Relaxed crystal structures

Ti8C3N (P63mc), relaxed in r2SCAN:
{"group": "P6_3mc", "cell": {"a": 6.042, "c": 9.842}, "sites": [["Ti", "2a", 0, 0, 0], ["Ti", "2b", "1/3", "2/3", 0.2294], ["Ti", "6c", 0.1645, 0.8355, 0.7381], ["Ti", "6c", 0.4916, 0.5084, 0.9867], ["C", "6c", 0.1669, 0.8331, 0.1133], ["N", "2b", "1/3", "2/3", 0.8579]]}

Ti3Ta2C4 (C2/m), relaxed in r2SCAN:
{"group": "C2/m", "cell": {"a": 10.206, "b": 3.108, "c": 7.524, "beta": 119.34}, "sites": [["Ti", "2a", 0, 0, 0], ["Ti", "4i", 0.2063, 0, 0.812], ["Ta", "4i", 0.3971, 0, 0.6106], ["C", "4i", 0.1995, 0, 0.2992], ["C", "4i", 0.3984, 0, 0.1009]]}

Ti5VC6 (C2/m), relaxed in r2SCAN:
{"group": "C2/m", "cell": {"a": 5.259, "b": 9.108, "c": 5.26, "beta": 109.47}, "sites": [["Ti", "2a", 0, 0, 0], ["Ti", "4g", 0, 0.333, 0], ["Ti", "4h", 0, 0.1665, 0.5], ["V", "2d", 0, 0.5, 0.5], ["C", "4i", 0.2537, 0, 0.7474], ["C", "8j", 0.2466, 0.3356, 0.7465]]}

Ti5VC6 (C2/m), relaxed in LDA:
{"group": "C2/m", "cell": {"a": 5.18, "b": 8.972, "c": 5.179, "beta": 109.48}, "sites": [["Ti", "2a", 0, 0, 0], ["Ti", "4g", 0, 0.3328, 0], ["Ti", "4h", 0, 0.1664, 0.5], ["V", "2d", 0, 0.5, 0.5], ["C", "4i", 0.2536, 0, 0.7472], ["C", "8j", 0.2466, 0.3355, 0.7464]]}

Ti6NiC4 (Cmcm), relaxed in r2SCAN:
{"group": "Cmcm", "cell": {"a": 3.078, "b": 10.214, "c": 16.184}, "sites": [["Ti", "4a", 0, 0, 0], ["Ti", "4c", 0, 0.1625, 0.25], ["Ti", "8f", 0, 0.2753, 0.5782], ["Ti", "8f", 0, 0.4601, 0.1522], ["Ni", "4c", 0, 0.8394, 0.25], ["C", "8f", 0, 0.0909, 0.1233], ["C", "8f", 0, 0.3615, 0.0404]]}

Ti6NiC4 (C2/m), relaxed in r2SCAN:
{"group": "C2/m", "cell": {"a": 17.19, "b": 3.085, "c": 5.355, "beta": 108.4}, "sites": [["Ni", "2a", 0, 0, 0], ["Ti", "4i", 0.1039, 0, 0.7713], ["Ti", "4i", 0.3944, 0, 0.7317], ["Ti", "4i", 0.2509, 0, 0.2505], ["C", "4i", 0.1708, 0, 0.5056], ["C", "4i", 0.3292, 0, 0.9994]]}

Ti3C2 (P-3m1), relaxed in r2SCAN:
{"group": "P-3m1", "cell": {"a": 3.089, "c": 7.308}, "sites": [["Ti", "1a", 0, 0, 0], ["Ti", "2d", "1/3", "2/3", 0.6792], ["C", "2d", "1/3", "2/3", 0.1766]]}

Ti6Al2C (Fm-3m), relaxed in r2SCAN:
{"group": "Fm-3m", "cell": {"a": 8.228}, "sites": [["Ti", "24e", 0.2549, 0, 0], ["Al", "8c", 0.25, 0.25, 0.25], ["C", "4a", 0, 0, 0]]}

Ti6Al2C (P-3m1), relaxed in r2SCAN:
{"group": "P-3m1", "cell": {"a": 5.807, "c": 4.749}, "sites": [["Ti", "6i", 0.8308, 0.1692, 0.2572], ["Al", "2d", "1/3", "2/3", 0.2433], ["C", "1a", 0, 0, 0]]}

Ti6Al2C (Fm-3m), no spin, relaxed in r2SCAN:
{"group": "Fm-3m", "cell": {"a": 8.227}, "sites": [["Ti", "24e", 0.2553, 0, 0], ["Al", "8c", 0.25, 0.25, 0.25], ["C", "4a", 0, 0, 0]]}

Ti16C5N3 (Cm), relaxed in r2SCAN:
{"group": "Cm", "cell": {"a": 10.431, "b": 6.018, "c": 9.84, "beta": 90.16}, "sites": [["Ti", "2a", 0, 0, 0], ["Ti", "2a", -0.0002, 0, 0.4978], ["Ti", "2a", 0.1615, 0, 0.2655], ["Ti", "2a", 0.3297, 0, 0.7732], ["Ti", "2a", 0.4913, 0, 0.0161], ["Ti", "2a", 0.5044, 0, 0.5119], ["Ti", "2a", 0.6624, 0, 0.2742], ["Ti", "2a", 0.8368, 0, 0.7599], ["Ti", "4b", 0.081, 0.2429, 0.7637], ["Ti", "4b", 0.2436, 0.2589, 0.5139], ["Ti", "4b", 0.2509, 0.2399, 0.0131], ["Ti", "4b", 0.4177, 0.254, 0.2626], ["C", "2a", 0.3285, 0, 0.1442], ["C", "2a", 0.6624, 0, 0.643], ["C", "2a", 0.8309, 0, 0.3875], ["C", "4b", 0.415, 0.2493, 0.8873], ["N", "2a", 0.1654, 0, 0.8873], ["N", "4b", 0.0815, 0.2503, 0.3872]]}

Ti16C5N3 (R-3m), relaxed in r2SCAN:
{"group": "R-3m", "cell": {"a": 6.034, "c": 29.627}, "sites": [["Ti", "6c", 0, 0, 0.1272], ["Ti", "6c", 0, 0, 0.3716], ["Ti", "18h", 0.5066, 0.4934, 0.1257], ["Ti", "18h", 0.5066, 0.4934, 0.6264], ["C", "6c", 0, 0, 0.2507], ["C", "9d", 0.5, 0, 0.5], ["N", "9e", 0.5, 0, 0]]}
